Relaxed structures: Fm-3m BaS(100) on Fm-3m Na2S(110)

3 cells of BaS(100) on 2 of Na2S(110), with [011] along [1-10]; the film is strained by +1.4% and −4.4% in the plane and +0.8% along its normal. The learned potential PET-MAD placed the film on the substrate, for up to three pairs of terminations. DFT then relaxed up to 6 Å on each side of the interface, with the rest of the substrate held and the rest of the film rigid, and the same atoms of each slab alone.

The interface (18 Ba, 32 Na and 34 S atoms), relaxed in r2SCAN+rVV10:
84
Lattice="4.5791 0 0 0 12.9517 0 0 0 48" pbc="T T F"
Na 0.003 1.747 6.576
S 2.294 3.237 6.605
Na 0.004 4.723 6.583
Na 0.003 8.223 6.576
S 2.294 9.713 6.605
Na 0.004 11.199 6.583
S 0 0.001 8.757
Na 2.29 1.627 8.837
Na 2.289 4.849 8.834
S 0 6.477 8.757
Na 2.29 8.103 8.837
Na 2.289 11.325 8.834
Na 0 1.619 11.105
S 2.29 3.238 11.105
Na 0 4.857 11.105
Na 0 8.095 11.105
S 2.29 9.714 11.105
Na 0 11.333 11.105
S 0 0 13.395
Na 2.29 1.619 13.395
Na 2.29 4.857 13.395
S 0 6.476 13.395
Na 2.29 8.095 13.395
Na 2.29 11.333 13.395
Na 0 1.619 15.684
S 2.29 3.238 15.684
Na 0 4.857 15.684
Na 0 8.095 15.684
S 2.29 9.714 15.684
Na 0 11.333 15.684
S 0 0 17.974
Na 2.29 1.619 17.974
Na 2.29 4.857 17.974
S 0 6.476 17.974
Na 2.29 8.095 17.974
Na 2.29 11.333 17.974
Na 4.578 1.659 20.166
S 2.287 3.241 20.211
Na 4.574 4.82 20.173
Na 0.003 8.099 20.286
Na 4.578 11.345 20.291
S 2.29 9.722 20.437
S 4.578 0.152 22.403
S 0 6.344 22.397
Na 2.285 1.726 22.503
Na 2.29 4.773 22.494
Na 2.29 7.85 22.656
Na 2.291 11.603 22.66
S 2.288 3.269 25.051
Ba 0.002 5.505 25.344
Ba 0.001 1.037 25.351
S 2.288 7.668 25.509
Ba 4.574 9.754 25.533
S 2.285 11.836 25.52
Ba 2.288 3.272 28.532
S 4.577 1.14 28.598
S 4.578 5.409 28.596
Ba 2.286 7.573 28.631
S 4.576 9.75 28.643
Ba 2.289 11.921 28.636
Ba 4.575 1.115 31.822
S 2.286 3.273 31.822
Ba 4.575 5.432 31.822
S 2.286 7.591 31.822
Ba 4.575 9.749 31.822
S 2.286 11.908 31.822
S 4.575 1.115 35.041
Ba 2.286 3.273 35.041
S 4.575 5.432 35.041
Ba 2.286 7.591 35.041
S 4.575 9.749 35.041
Ba 2.286 11.908 35.041
Ba 0 1.12 38.264
S 2.288 3.28 38.273
Ba 0 5.437 38.264
S 2.288 7.597 38.273
Ba 0 9.754 38.264
S 2.288 11.915 38.273
S 4.578 1.117 41.41
Ba 2.289 3.275 41.424
S 4.578 5.435 41.41
Ba 2.289 7.592 41.424
S 4.578 9.752 41.41
Ba 2.289 11.909 41.424

The strained slab of Fm-3m BaS(100) alone (18 Ba and 18 S atoms), relaxed in r2SCAN+rVV10:
36
Lattice="4.5791 0 0 0 12.9517 0 0 0 30.24" pbc="T T F"
Ba 0.001 1.115 7.132
S 2.289 3.277 7.142
Ba 0.002 5.434 7.126
S 2.287 7.595 7.142
Ba 4.576 9.752 7.133
S 2.287 11.912 7.143
S 4.574 1.12 10.282
Ba 2.286 3.278 10.287
S 4.575 5.44 10.281
Ba 2.285 7.596 10.287
S 4.573 9.756 10.282
Ba 2.284 11.912 10.288
Ba 4.575 1.115 13.513
S 2.286 3.273 13.513
Ba 4.575 5.432 13.513
S 2.286 7.591 13.513
Ba 4.575 9.749 13.513
S 2.286 11.908 13.513
S 4.575 1.115 16.731
Ba 2.286 3.273 16.731
S 4.575 5.432 16.731
Ba 2.286 7.591 16.731
S 4.575 9.749 16.731
Ba 2.286 11.908 16.731
Ba 0 1.12 19.955
S 2.288 3.28 19.964
Ba 0 5.437 19.955
S 2.288 7.597 19.964
Ba 0 9.754 19.955
S 2.288 11.915 19.964
S 4.578 1.117 23.1
Ba 2.289 3.275 23.114
S 4.578 5.435 23.1
Ba 2.289 7.592 23.114
S 4.578 9.752 23.1
Ba 2.289 11.909 23.114
